Relaxed crystal structures

GdRuO4 (C2/c), relaxed in r2SCAN+rVV10:
{"group": "C2/c", "cell": {"a": 6.769, "b": 10.785, "c": 4.999, "beta": 126.98}, "sites": [["Gd", "4e", 0, 0.1358, 0.25], ["Ru", "4e", 0, 0.5836, 0.25], ["O", "8f", 0.146, 0.2966, 0.6565], ["O", "8f", 0.2331, 0.461, 0.227]]}

Gd3GaO6 (Cmc21), relaxed in r2SCAN+rVV10:
{"group": "Cmc2_1", "cell": {"a": 8.95, "b": 11.219, "c": 5.464}, "sites": [["Gd", "4a", 0, 0.1034, 0], ["Gd", "8b", 0.1927, 0.3945, 0.0455], ["Ga", "4a", 0, 0.3076, 0.5776], ["O", "4a", 0, 0.284, 0.2456], ["O", "4a", 0, 0.4602, 0.7148], ["O", "8b", 0.1568, 0.2378, 0.7513], ["O", "8b", 0.1599, 0.0153, 0.2741]]}

Gd6WO12 (R-3), relaxed in r2SCAN+rVV10:
{"group": "R-3", "cell": {"a": 9.864, "c": 9.439}, "sites": [["Gd", "18f", 0.0444, 0.2562, 0.6449], ["W", "3a", 0, 0, 0], ["O", "18f", 0.0343, 0.2241, 0.4012], ["O", "18f", 0.0397, 0.1816, 0.8891]]}
